Relaxed structures: PbB2Se4

In PbB2Se4, one Se atom in 16 was replaced by P, Sb or Bi. All runs used one cell of 28 atoms, in which the atoms and the lattice relaxed.

PbB2Se4 (I422), relaxed in r2SCAN:
{"group": "I422", "cell": {"a": 7.533, "c": 5.512}, "sites": [["B", "4c", 0, 0.5, 0], ["Pb", "2a", 0, 0, 0], ["Se", "8j", 0.1451, 0.3549, 0.75]]}

PbB2Se4 (I422), relaxed in r2SCAN+rVV10:
{"group": "I422", "cell": {"a": 7.465, "c": 5.493}, "sites": [["B", "4c", 0, 0.5, 0], ["Pb", "2a", 0, 0, 0], ["Se", "8j", 0.1466, 0.3534, 0.75]]}

P substituting for Se in PbB2Se4 (I422), 1 in 16, spin-polarized, relaxed in r2SCAN:
28
Lattice="7.5108 0.0409 5.4863 7.5227 0.029 -5.5028 0.029 7.5227 5.5028" pbc="T T T"
B 3.777 0.026 -2.748
Se 4.875 1.106 -1.37
Se 8.646 2.667 -1.368
B 3.766 0.019 -0.007
B 11.286 0.068 -0.015
B 7.555 3.785 -0.011
Se 2.662 1.109 1.363
Se 10.191 1.158 1.368
Se 6.446 2.709 1.37
Se 13.912 2.692 1.361
Se 8.631 4.893 1.37
Se 4.896 6.453 1.371
B 3.757 0.028 2.746
B 0.055 3.705 2.711
Pb 3.703 3.849 2.702
B 7.523 3.817 2.75
Pb 11.313 3.801 2.737
Se 4.844 1.137 4.109
Se 8.616 2.75 4.147
Se 6.405 4.908 4.107
Se 13.999 4.919 4.079
Se 2.693 6.461 4.117
Se 10.228 6.478 4.125
Pb 7.498 0.064 5.488
B 7.472 3.84 5.531
Pb 7.616 7.488 5.54
P 8.536 4.81 6.864
Se 4.876 6.446 6.879

P substituting for Se in PbB2Se4 (I422), 1 in 16, spin-polarized, relaxed in PBEsol:
28
Lattice="7.379 0.0492 5.4452 7.4052 0.023 -5.4814 0.023 7.4052 5.4814" pbc="T T T"
B 3.72 0.032 -2.736
Se 4.823 1.097 -1.365
Se 8.512 2.616 -1.372
B 3.701 0.02 -0.015
B 11.109 0.071 -0.032
B 7.426 3.715 -0.012
Se 2.593 1.103 1.349
Se 10.011 1.166 1.339
Se 13.687 2.66 1.339
Se 6.313 2.642 1.357
Se 8.499 4.828 1.357
Se 4.838 6.339 1.375
Pb 3.583 3.804 2.611
B 3.691 0.03 2.729
B 0.046 3.693 2.711
Pb 11.12 3.736 2.721
B 7.387 3.754 2.726
Se 4.769 1.152 4.079
Se 8.49 2.677 4.097
Se 6.287 4.841 4.086
Se 13.727 4.867 4.062
Se 2.621 6.351 4.092
Se 10.045 6.355 4.103
Pb 7.358 0.069 5.437
B 7.387 3.78 5.484
Pb 7.499 7.317 5.584
P 8.419 4.774 6.82
Se 4.797 6.327 6.846

P substituting for Se in PbB2Se4 (I422), 1 in 16, spin-polarized, relaxed in r2SCAN+rVV10:
28
Lattice="7.4424 0.0398 5.4679 7.4558 0.0265 -5.4864 0.0265 7.4558 5.4864" pbc="T T T"
B 3.744 0.024 -2.741
Se 4.844 1.105 -1.366
Se 8.577 2.63 -1.365
B 3.732 0.017 -0.008
B 11.184 0.065 -0.017
B 7.485 3.749 -0.012
Se 2.626 1.109 1.358
Se 10.089 1.157 1.363
Se 6.375 2.67 1.365
Se 13.775 2.655 1.355
Se 8.563 4.858 1.365
Se 4.862 6.384 1.366
B 3.722 0.027 2.737
B 0.054 3.675 2.702
Pb 3.677 3.806 2.691
B 7.454 3.781 2.741
Pb 11.208 3.768 2.732
Se 4.81 1.14 4.095
Se 8.549 2.713 4.133
Se 6.334 4.872 4.094
Se 13.86 4.884 4.065
Se 2.656 6.39 4.104
Se 10.122 6.408 4.111
Pb 7.433 0.061 5.465
B 7.406 3.805 5.514
Pb 7.537 7.428 5.525
P 8.471 4.78 6.842
Se 4.84 6.377 6.858

Sb substituting for Se in PbB2Se4 (I422), 1 in 16, relaxed in r2SCAN:
28
Lattice="7.5867 -0.0032 5.581 7.541 0.0425 -5.5181 0.0425 7.541 5.5181" pbc="T T T"
B 7.562 3.771 -2.679
Se 4.846 1.134 -1.37
Se 8.663 2.679 -1.332
B 3.773 0.024 0.022
B 11.374 0.029 0.043
B 7.569 3.775 0.035
Pb 7.544 7.564 0.02
Se 2.687 1.083 1.423
Se 10.282 1.135 1.422
Se 6.465 2.681 1.403
Se 14.08 2.752 1.435
Se 8.662 4.878 1.403
Se 4.918 6.499 1.384
B 11.357 0.046 2.826
Pb 3.801 3.828 2.781
B 7.559 3.785 2.771
Pb 11.347 3.76 2.786
Se 8.64 2.656 4.13
Se 6.463 4.879 4.138
Se 2.724 6.482 4.138
Se 4.917 1.062 4.177
Se 10.308 6.481 4.186
Se 14.027 4.853 4.257
B 7.554 3.779 5.485
Pb 7.654 7.559 5.544
Se 4.909 6.444 6.901
Sb 8.823 4.994 6.953
B 3.85 7.531 8.302

Sb substituting for Se in PbB2Se4 (I422), 1 in 16, relaxed in PBEsol:
28
Lattice="7.471 -0.0128 5.541 7.4182 0.0401 -5.4679 0.0401 7.4182 5.4679" pbc="T T T"
B 7.444 3.706 -2.659
Se 4.786 1.127 -1.357
Se 8.545 2.614 -1.32
B 3.712 0.018 0.023
Pb 7.466 0.023 0.018
B 7.451 3.714 0.036
Pb 7.429 7.443 0.017
Se 2.625 1.078 1.416
Se 10.097 1.119 1.422
Se 6.346 2.617 1.394
Se 13.842 2.682 1.431
Se 8.545 4.816 1.394
Se 4.848 6.368 1.367
B 11.177 0.028 2.809
Pb 3.751 3.737 2.771
B 7.443 3.722 2.753
Pb 11.172 3.7 2.772
Se 4.855 1.058 4.146
Se 8.525 2.594 4.102
Se 6.343 4.816 4.109
Se 2.659 6.351 4.102
Se 13.794 4.783 4.228
Se 10.12 6.348 4.155
B 7.435 3.715 5.447
B 11.228 7.436 5.521
Se 4.847 6.315 6.841
Sb 8.713 4.931 6.899
B 3.787 7.401 8.233

Sb substituting for Se in PbB2Se4 (I422), 1 in 16, relaxed in r2SCAN+rVV10:
28
Lattice="7.5167 0.0106 5.5614 7.4705 0.0567 -5.4975 0.0567 7.4705 5.4975" pbc="T T T"
B 7.496 3.739 -2.675
Se 4.82 1.14 -1.365
Se 8.6 2.654 -1.326
B 3.743 0.032 0.022
Pb 7.528 0.041 0.018
B 11.268 0.054 0.045
B 7.505 3.755 0.034
Pb 7.499 7.509 0.019
Se 2.653 1.097 1.415
Se 10.176 1.157 1.421
Se 6.4 2.659 1.398
Se 13.934 2.732 1.43
Se 8.6 4.859 1.398
Se 4.898 6.434 1.376
B 11.255 0.066 2.816
Pb 3.783 3.786 2.779
B 7.497 3.764 2.763
Pb 11.25 3.757 2.778
Se 8.579 2.637 4.119
Se 6.395 4.858 4.123
Se 2.706 6.418 4.126
Se 4.882 1.078 4.161
Se 13.895 4.848 4.239
Se 10.216 6.435 4.168
B 7.48 3.754 5.472
Sb 8.753 4.965 6.928
Se 4.895 6.382 6.879
B 3.83 7.472 8.272

Bi substituting for Se in PbB2Se4 (I422), 1 in 16, spin-polarized, relaxed in r2SCAN:
28
Lattice="7.6312 0.0151 5.6029 7.5501 0.0962 -5.4922 0.0962 7.5501 5.4922" pbc="T T T"
B 7.604 3.767 -2.683
Se 4.86 1.169 -1.359
Se 8.697 2.7 -1.307
Pb 7.566 0.126 -0.06
B 3.798 0.047 0.038
B 7.603 3.827 0.042
Pb 7.612 7.621 0.03
B 11.408 0.092 0.082
Se 2.713 1.111 1.435
Se 6.507 2.719 1.415
Se 8.706 4.918 1.415
Se 4.971 6.536 1.355
Se 10.324 1.184 1.474
Se 14.126 2.803 1.47
B 3.834 0.01 2.791
B 7.614 3.815 2.787
Pb 11.409 3.824 2.799
B 11.415 0.085 2.858
Pb 3.914 3.779 2.889
Se 6.488 4.909 4.136
Se 2.806 6.511 4.141
Se 4.957 1.072 4.188
Se 8.69 2.711 4.168
Se 10.395 6.568 4.18
Se 14.13 4.918 4.264
B 7.555 3.816 5.512
Se 4.995 6.475 6.887
Bi 8.955 5.086 6.962

Bi substituting for Se in PbB2Se4 (I422), 1 in 16, spin-polarized, relaxed in PBEsol:
28
Lattice="7.5139 -0.0021 5.559 7.4304 0.0815 -5.4443 0.0815 7.4304 5.4443" pbc="T T T"
B 7.47 3.698 -2.653
Se 4.795 1.159 -1.35
Se 8.581 2.636 -1.303
B 3.736 0.04 0.038
Pb 7.451 0.09 -0.033
B 7.488 3.757 0.042
Pb 7.486 7.489 0.024
B 11.228 0.06 0.086
Se 4.89 6.399 1.346
Se 2.651 1.101 1.428
Se 6.389 2.652 1.404
Se 8.588 4.851 1.404
Se 10.136 1.153 1.462
Se 13.887 2.718 1.461
B 3.777 -0.002 2.77
B 11.229 0.058 2.837
Pb 3.827 3.713 2.841
Pb 11.226 3.749 2.784
B 7.494 3.751 2.766
Se 8.568 2.631 4.13
Se 6.373 4.844 4.111
Se 2.724 6.38 4.104
Se 10.199 6.418 4.148
Se 4.897 1.057 4.158
Se 13.882 4.829 4.237
B 7.435 3.733 5.461
Se 4.919 6.344 6.824
Bi 8.832 5.011 6.906

Bi substituting for Se in PbB2Se4 (I422), 1 in 16, spin-polarized, relaxed in r2SCAN+rVV10:
28
Lattice="7.5568 0.0175 5.5829 7.4777 0.0967 -5.4741 0.0967 7.4777 5.4741" pbc="T T T"
B 7.527 3.729 -2.675
Se 4.825 1.17 -1.356
Se 8.628 2.669 -1.304
Pb 7.492 0.121 -0.065
B 3.763 0.048 0.038
B 7.531 3.795 0.041
Pb 7.552 7.549 0.028
B 11.298 0.092 0.082
Se 2.675 1.115 1.428
Se 6.435 2.685 1.409
Se 8.636 4.887 1.409
Se 4.934 6.459 1.353
Se 10.209 1.184 1.466
Se 13.974 2.764 1.464
B 3.798 0.013 2.781
B 11.302 0.088 2.846
B 7.544 3.781 2.778
Pb 11.299 3.803 2.791
Pb 3.871 3.742 2.884
Se 6.419 4.878 4.123
Se 2.768 6.437 4.13
Se 4.92 1.075 4.174
Se 8.62 2.674 4.154
Se 13.98 4.888 4.247
Se 10.284 6.496 4.163
B 7.479 3.777 5.494
Bi 8.877 5.048 6.938
Se 4.962 6.403 6.865
